Relaxed surfaces of LiFePO4 (Pnma)

Miller indices refer to the conventional cell with roughly a = 10.3 Å, b = 6.0 Å, c = 4.7 Å. A slab's termination, or an adsorbate's site, needn't be the most stable one. Unless it was free, the lattice is the bulk crystal's, which may come from another functional.

A (101) slab (12 Fe, 12 Li, 48 O and 12 P atoms), relaxed in r2SCAN:
84
Lattice="5.9897 0 0 0 11.2912 0 0 0 26.9047" pbc="T T F"
Li 0.161 1.627 7.336
Li 3.089 7.42 7.513
O 0.217 5.333 7.603
O 2.752 5.495 7.595
O 1.452 0.434 7.704
O 4.519 0.842 8.153
Fe 4.479 4.683 8.255
P 1.442 5.816 8.386
O 1.472 7.362 8.514
O 4.418 8.144 8.661
Fe 4.509 10.199 8.681
O 5.749 2.842 8.87
O 3.323 2.966 8.963
P 1.503 11.19 9.095
P 4.487 1.978 9.208
O 2.7 10.228 9.379
O 0.302 10.24 9.454
O 1.481 5.187 9.803
O 4.483 5.883 9.91
Fe 1.524 3.058 9.952
P 4.464 7.413 10.012
O 1.531 0.953 10.225
Fe 1.477 8.554 10.231
O 4.495 1.397 10.619
O 3.231 7.769 10.889
O 5.69 7.809 10.869
Li 0.033 0.001 11.336
Li 2.97 0.009 11.345
Li 0.012 5.629 11.296
Li 2.948 5.647 11.302
O 0.264 3.529 11.811
O 2.716 3.534 11.819
O 1.503 9.906 12.021
Fe 4.486 2.7 12.392
O 4.49 10.31 12.367
P 1.487 3.944 12.687
O 1.484 5.486 12.742
Fe 4.486 8.228 12.698
O 4.482 6.049 12.833
O 3.269 1 13.224
O 5.716 0.998 13.214
P 1.498 9.287 13.411
P 4.493 0.07 13.493
O 0.274 8.358 13.68
O 2.721 8.359 13.69
O 1.487 3.308 14.071
Fe 1.491 1.13 14.207
O 4.479 3.871 14.162
P 4.482 5.413 14.217
Fe 1.491 6.657 14.512
O 1.495 10.339 14.537
O 4.498 10.743 14.883
O 3.259 5.828 15.093
O 5.711 5.823 15.086
Li 3.007 3.728 15.61
Li 5.944 3.71 15.601
Li 5.965 9.348 15.559
Li 3.029 9.356 15.567
O 2.695 1.548 16.036
O 0.236 1.588 16.015
O 1.5 7.96 16.285
Fe 4.472 0.803 16.674
O 4.524 8.403 16.677
P 1.469 1.944 16.892
O 1.487 3.474 16.995
Fe 4.519 6.3 16.952
O 4.475 4.17 17.102
O 3.3 10.41 17.452
O 5.697 10.418 17.523
P 1.493 7.379 17.696
P 4.499 9.457 17.809
O 0.328 6.392 17.942
O 2.755 6.513 18.033
O 1.423 1.212 18.243
Fe 1.516 10.448 18.223
O 4.468 1.996 18.391
P 4.436 3.541 18.519
Fe 1.484 4.674 18.65
O 1.527 8.515 18.751
O 4.45 8.92 19.198
O 5.746 3.863 19.311
O 3.21 4.023 19.302
Li 0.095 1.938 19.392
Li 3.158 7.728 19.568

A (101) slab (12 Fe, 12 Li, 48 O and 12 P atoms), relaxed in r2SCAN:
84
Lattice="5.9897 0 0 0 11.2912 0 0 0 29.8069" pbc="T T F"
O 1.497 0.458 7.033
O 4.492 7.851 7.917
Fe 4.492 9.774 8.062
P 1.497 11.207 8.386
O 0.273 10.167 8.689
O 2.722 10.167 8.689
P 4.492 7.205 9.293
O 4.492 5.704 9.371
O 1.497 0.791 9.637
Fe 1.497 8.628 9.657
O 3.244 7.71 10.14
O 5.741 7.71 10.14
Li 0.187 11.174 10.681
Li 2.808 11.174 10.681
Li 3.146 5.544 10.79
Li 5.838 5.544 10.79
O 0.217 3.58 11.192
O 2.778 3.58 11.192
O 1.497 9.857 11.369
O 4.492 10.335 11.604
Fe 4.492 2.824 11.798
Fe 4.492 8.228 11.936
P 1.497 3.939 11.973
O 1.497 5.5 12.039
O 4.492 6.061 12.223
O 3.268 1.018 12.465
O 5.717 1.018 12.465
P 4.492 0.093 12.744
P 1.497 9.255 12.771
O 0.263 8.344 13.017
O 2.732 8.344 13.017
O 1.497 3.314 13.381
Fe 1.497 1.165 13.501
O 4.492 3.891 13.568
P 4.492 5.432 13.608
Fe 1.497 6.631 13.831
O 1.497 10.336 13.861
O 4.492 10.768 14.136
O 3.262 5.847 14.464
O 5.723 5.847 14.464
Li 0 3.712 14.904
Li 2.995 3.712 14.904
Li 0 9.357 14.903
Li 2.995 9.357 14.903
O 0.267 1.578 15.342
O 2.728 1.578 15.342
O 1.497 7.947 15.67
O 4.492 8.379 15.945
Fe 4.492 0.792 15.975
P 1.497 1.992 16.198
O 1.497 3.533 16.237
Fe 4.492 6.259 16.305
O 4.492 4.11 16.425
O 3.258 10.372 16.789
O 5.727 10.372 16.789
P 4.492 9.461 17.036
P 1.497 7.331 17.062
O 0.273 6.406 17.341
O 2.722 6.406 17.341
O 1.497 1.364 17.583
O 4.492 1.924 17.767
P 4.492 3.485 17.833
Fe 1.497 10.487 17.87
Fe 1.497 4.6 18.008
O 1.497 8.38 18.202
O 4.492 8.858 18.437
O 3.212 3.844 18.614
O 5.772 3.844 18.614
Li 0.151 1.879 19.016
Li 2.844 1.879 19.016
Li 3.182 7.541 19.125
Li 5.802 7.541 19.125
O 0.249 11.006 19.666
O 2.746 11.006 19.666
Fe 4.492 10.088 20.149
O 4.492 6.634 20.17
O 1.497 1.72 20.435
P 1.497 0.22 20.513
O 3.268 8.549 21.117
O 5.717 8.549 21.117
P 4.492 7.508 21.42
Fe 1.497 8.941 21.744
O 1.497 10.864 21.889
O 4.492 6.966 22.773

A (010) slab (8 Fe, 8 Li, 32 O and 8 P atoms), relaxed in r2SCAN:
56
Lattice="4.6742 0 0 0 10.2783 0 0 0 26.1194" pbc="T T F"
Li 0.123 9.848 7.174
O 0.693 2.892 7.539
O 1.361 8.25 7.469
O 1.615 0.305 8.179
O 0.639 5.369 8.223
P 0.178 3.933 8.527
O 3.605 9.04 8.452
P 2.077 9.142 8.505
Fe 0.05 7.154 8.566
Fe 2.22 2.184 8.671
O 3.341 3.89 8.713
O 0.919 3.542 9.883
O 1.482 8.753 9.884
Li 2.314 4.986 9.99
Li 0.073 10.152 10.21
O 3.351 1.522 10.255
O 3.713 6.787 10.26
O 1.165 6.108 11.503
P 4.315 6.093 11.52
O 1.223 0.932 11.551
P 2.748 0.917 11.551
Fe 0.133 2.885 11.578
O 3.704 4.685 11.6
Fe 2.244 8.016 11.6
O 3.367 9.786 11.674
O 3.359 1.752 12.721
O 3.703 6.89 12.718
Li 2.349 5.128 13.001
Li 0.013 0.011 13.115
O 1.022 3.388 13.396
O 1.366 8.528 13.399
O 1.029 5.632 14.444
O 1.367 0.455 14.517
Fe 2.47 2.255 14.539
Fe 4.581 7.402 14.517
P 0.411 4.223 14.567
O 3.56 4.208 14.566
P 1.978 9.325 14.598
O 3.503 9.31 14.615
O 1.014 3.618 15.862
Li 2.41 5.267 15.907
O 1.376 8.631 15.858
Li 4.651 0.154 16.126
O 3.256 1.598 16.234
O 3.82 6.665 16.234
O 1.003 1.25 17.404
Fe 4.556 2.956 17.445
P 2.515 1.206 17.591
P 4.415 6.276 17.612
Fe 2.388 8.264 17.551
O 1.268 6.378 17.665
O 3.952 4.835 17.938
O 2.976 10.049 17.895
O 3.03 2.248 18.579
O 3.699 7.168 18.648
Li 2.46 5.57 18.943

A (100) slab (4 Fe, 4 Li, 16 O and 4 P atoms), relaxed in r2SCAN:
28
Lattice="4.6742 0 0 0 5.9897 0 0 0 23.7656" pbc="T T F"
O 3.205 0.267 7.48
O 3.205 2.728 7.48
Fe 2.651 4.492 7.485
P 2.665 1.497 8.258
O 1.17 1.497 8.43
O 1.333 4.492 8.927
Li 0.06 0.115 9.273
Li 0.06 2.88 9.273
O 3.36 1.497 9.656
O 3.476 4.492 10.327
P 1.961 4.492 10.358
O 1.339 3.264 11.071
O 1.339 5.72 11.071
Fe 2.243 1.497 11.479
Fe 4.581 4.492 12.286
O 3.676 0.27 12.693
O 3.676 2.725 12.693
O 1.137 1.497 13.438
P 4.296 1.497 13.406
O 1.019 4.492 14.111
Li 2.393 3.108 14.493
Li 2.393 5.876 14.493
O 3.667 1.497 14.837
O 3.503 4.492 15.335
P 0.324 4.492 15.508
Fe 0.307 1.497 16.281
O 0.863 3.261 16.286
O 0.863 5.723 16.286

A (201) slab (12 Fe, 12 Li, 48 O and 12 P atoms, net moment 0.4 μB), relaxed in r2SCAN with the first 34 atoms held:
84
Lattice="5.9897 0 0 0 13.8938 0 0 0 24.9034" pbc="T T F"
O 4.492 1.52 10.501
O 4.492 8.443 10.528
Li 0 0 10.723
Li 2.995 0 10.723
O 1.497 5.451 10.918
O 1.497 12.374 10.944
Fe 4.492 10.578 11.035
O 4.492 5.962 11.142
O 4.492 12.646 11.432
P 4.492 7.416 11.654
O 0.272 10.387 12.034
O 2.723 10.387 12.034
P 1.497 11.35 12.072
O 0.272 3.203 12.294
O 2.723 3.203 12.294
Fe 1.497 8.522 12.324
Li 0 5.374 12.452
Li 2.995 5.374 12.452
Fe 4.492 2.226 12.579
O 3.267 7.546 12.609
O 5.718 7.546 12.609
P 4.492 13.292 12.831
O 3.267 0.362 12.869
O 5.718 0.362 12.869
P 1.497 3.332 13.25
O 1.497 11.997 13.472
O 1.497 4.786 13.761
Fe 1.497 0.171 13.869
O 4.492 5.298 13.986
O 4.492 12.269 13.959
Li 0 10.749 14.181
Li 2.995 10.749 14.181
O 1.497 2.306 14.376
O 1.497 9.229 14.402
O 4.492 11.604 7.096
O 1.497 1.59 7.464
Li 0.078 2.721 7.484
Li 2.916 2.721 7.484
O 4.492 9.061 7.689
Fe 4.492 13.479 7.726
O 4.492 1.793 7.955
P 4.492 10.502 8.141
O 0.295 13.482 8.545
O 2.7 13.482 8.545
P 1.497 0.556 8.594
O 0.24 6.261 8.817
O 2.755 6.261 8.817
Fe 1.497 11.592 9.026
Li 3.142 8.424 9.079
Li 5.842 8.424 9.079
O 3.246 10.657 9.112
O 5.738 10.657 9.112
Fe 4.492 5.454 9.198
O 3.256 3.452 9.301
O 5.728 3.452 9.301
P 4.492 2.508 9.356
P 1.497 6.424 9.713
O 1.497 1.228 9.981
O 1.497 7.91 10.164
Fe 1.497 3.328 10.471
O 4.492 2.807 14.624
Fe 4.492 7.455 14.672
O 4.492 9.506 14.883
P 4.492 4.283 15.155
O 0.307 7.233 15.504
O 2.688 7.233 15.504
P 1.497 8.251 15.596
O 0.248 0.05 15.713
O 2.747 0.05 15.713
Fe 1.497 5.446 15.699
Li 0.167 2.354 15.912
Li 2.828 2.354 15.912
Fe 4.492 12.938 15.919
O 3.206 4.397 16.005
O 5.778 4.397 16.005
O 3.292 11.198 16.239
O 5.693 11.198 16.239
P 4.492 10.152 16.322
P 1.497 0.155 16.695
O 1.497 9.042 16.884
Fe 1.497 10.974 17.123
O 1.497 1.578 17.203
O 4.492 9.24 17.462
O 1.497 12.891 17.673
